Relaxed structures: I41/amd Sn(101) on P-3m1 Pd3P2S8(0001)

4 cells of Sn(101) on 2 of Pd3P2S8(0001), with [10-1] along [11-20]; the film is strained by +3.2% and +1.8% in the plane and −2.1% along its normal. The learned potential PET-MAD placed the film on the substrate, for up to three pairs of terminations. DFT then relaxed up to 6 Å on each side of the interface, with the rest of the substrate held and the rest of the film rigid, and the same atoms of each slab alone.

The interface (P12Pd18S48Sn40), relaxed in r2SCAN+rVV10:
118
Lattice="6.8632 0 0 0 11.8874 0 0 0 50.4" pbc="T T F"
S 3.428 1.979 6.939
S 6.86 7.923 6.939
P 3.432 1.985 8.837
P 0 7.929 8.837
S 1.843 1.07 9.904
S 5.018 1.069 9.907
S 3.434 3.817 9.904
S 1.586 7.013 9.907
S 5.274 7.013 9.904
S 0.002 9.76 9.904
Pd 3.429 0 11.26
Pd 1.711 2.977 11.258
Pd 5.149 2.975 11.263
Pd 6.86 5.944 11.26
Pd 1.717 8.919 11.263
Pd 5.143 8.921 11.258
S 0.001 2.13 12.612
S 1.585 4.881 12.611
S 5.276 4.881 12.616
S 3.433 8.074 12.612
S 1.844 10.824 12.616
S 5.016 10.825 12.611
P 0 3.962 13.674
P 3.432 9.906 13.674
S 3.432 1.981 14.198
S 0 7.925 14.198
S 0 3.962 15.58
S 3.432 9.906 15.58
P 3.432 1.981 16.104
P 0 7.925 16.104
S 1.845 1.065 17.158
S 5.018 1.065 17.158
S 3.432 3.813 17.158
S 1.586 7.009 17.158
S 5.277 7.009 17.158
S 0 9.756 17.158
Pd 3.432 0 18.52
Pd 1.716 2.972 18.52
Pd 5.147 2.972 18.52
Pd 0 5.944 18.52
Pd 1.716 8.915 18.52
Pd 5.147 8.915 18.52
S 0 2.131 19.881
S 1.586 4.878 19.881
S 5.277 4.878 19.881
S 3.432 8.075 19.881
S 1.845 10.822 19.881
S 5.018 10.822 19.881
P 0 3.962 20.935
P 3.432 9.906 20.935
S 3.432 1.981 21.459
S 0 7.925 21.459
S 0 3.962 22.841
S 3.432 9.906 22.841
P 3.432 1.981 23.365
P 0 7.925 23.365
S 1.844 1.058 24.415
S 5.018 1.054 24.407
S 3.426 3.817 24.41
S 1.587 7.008 24.43
S 5.275 7.006 24.424
S 0.003 9.758 24.424
Pd 3.433 0 25.774
Pd 1.715 2.965 25.768
Pd 5.139 2.963 25.757
Pd 6.859 5.941 25.783
Pd 1.715 8.917 25.788
Pd 5.152 8.915 25.781
S 6.856 2.098 27.101
S 5.261 4.87 27.132
S 5.03 10.831 27.139
S 1.574 4.865 27.161
S 3.435 8.075 27.153
S 1.847 10.831 27.153
P 6.835 3.917 28.162
P 3.445 9.916 28.19
S 6.781 3.833 30.075
S 3.468 9.922 30.105
Sn 4.901 1.631 32.677
Sn 4.914 7.565 32.686
Sn 1.425 10.554 32.736
Sn 1.496 4.614 32.793
Sn 1.915 1.635 32.853
Sn 1.916 7.588 32.864
Sn 5.342 4.6 33.001
Sn 5.34 10.542 32.951
Sn 6.767 1.624 35.237
Sn 6.77 7.564 35.242
Sn 3.308 4.595 35.305
Sn 3.295 10.537 35.27
Sn 3.624 1.615 35.568
Sn 3.63 7.574 35.581
Sn 0.208 4.592 35.701
Sn 0.186 10.539 35.65
Sn 1.513 1.621 37.924
Sn 4.945 4.593 37.924
Sn 1.513 7.564 37.924
Sn 4.945 10.536 37.924
Sn 5.366 1.62 38.585
Sn 1.934 4.591 38.585
Sn 5.366 7.563 38.585
Sn 1.934 10.535 38.585
Sn 3.179 1.623 40.799
Sn 6.611 4.595 40.799
Sn 3.179 7.567 40.799
Sn 6.611 10.539 40.799
Sn 0.095 1.624 41.251
Sn 3.527 4.596 41.251
Sn 0.095 7.568 41.251
Sn 3.527 10.539 41.251
Sn 4.792 1.63 43.437
Sn 1.361 4.602 43.437
Sn 4.792 7.574 43.437
Sn 1.361 10.546 43.437
Sn 1.851 1.63 43.761
Sn 5.282 4.602 43.761
Sn 1.851 7.574 43.761
Sn 5.282 10.546 43.761

The strained slab of I41/amd Sn(101) alone (Sn40), relaxed in r2SCAN+rVV10:
40
Lattice="6.8632 0 0 0 11.8874 0 0 0 25.6" pbc="T T F"
Sn 4.821 1.609 7.251
Sn 1.389 4.581 7.251
Sn 4.82 7.553 7.252
Sn 1.389 10.525 7.251
Sn 1.864 1.609 7.494
Sn 5.295 4.581 7.494
Sn 1.863 7.553 7.494
Sn 5.295 10.524 7.494
Sn 6.65 1.607 9.792
Sn 3.218 4.579 9.792
Sn 6.649 7.551 9.792
Sn 3.218 10.522 9.792
Sn 3.552 1.607 10.188
Sn 0.121 4.579 10.188
Sn 3.552 7.55 10.188
Sn 0.12 10.522 10.187
Sn 1.397 1.602 12.47
Sn 4.829 4.574 12.47
Sn 1.397 7.546 12.47
Sn 4.829 10.518 12.47
Sn 5.25 1.601 13.132
Sn 1.818 4.573 13.132
Sn 5.25 7.545 13.132
Sn 1.818 10.517 13.132
Sn 3.063 1.605 15.345
Sn 6.495 4.577 15.345
Sn 3.063 7.549 15.345
Sn 6.495 10.521 15.345
Sn 6.843 1.605 15.797
Sn 3.411 4.577 15.797
Sn 6.843 7.549 15.797
Sn 3.411 10.521 15.797
Sn 4.676 1.612 17.983
Sn 1.245 4.583 17.983
Sn 4.676 7.555 17.983
Sn 1.245 10.527 17.983
Sn 1.735 1.612 18.307
Sn 5.166 4.583 18.307
Sn 1.735 7.555 18.307
Sn 5.166 10.527 18.307
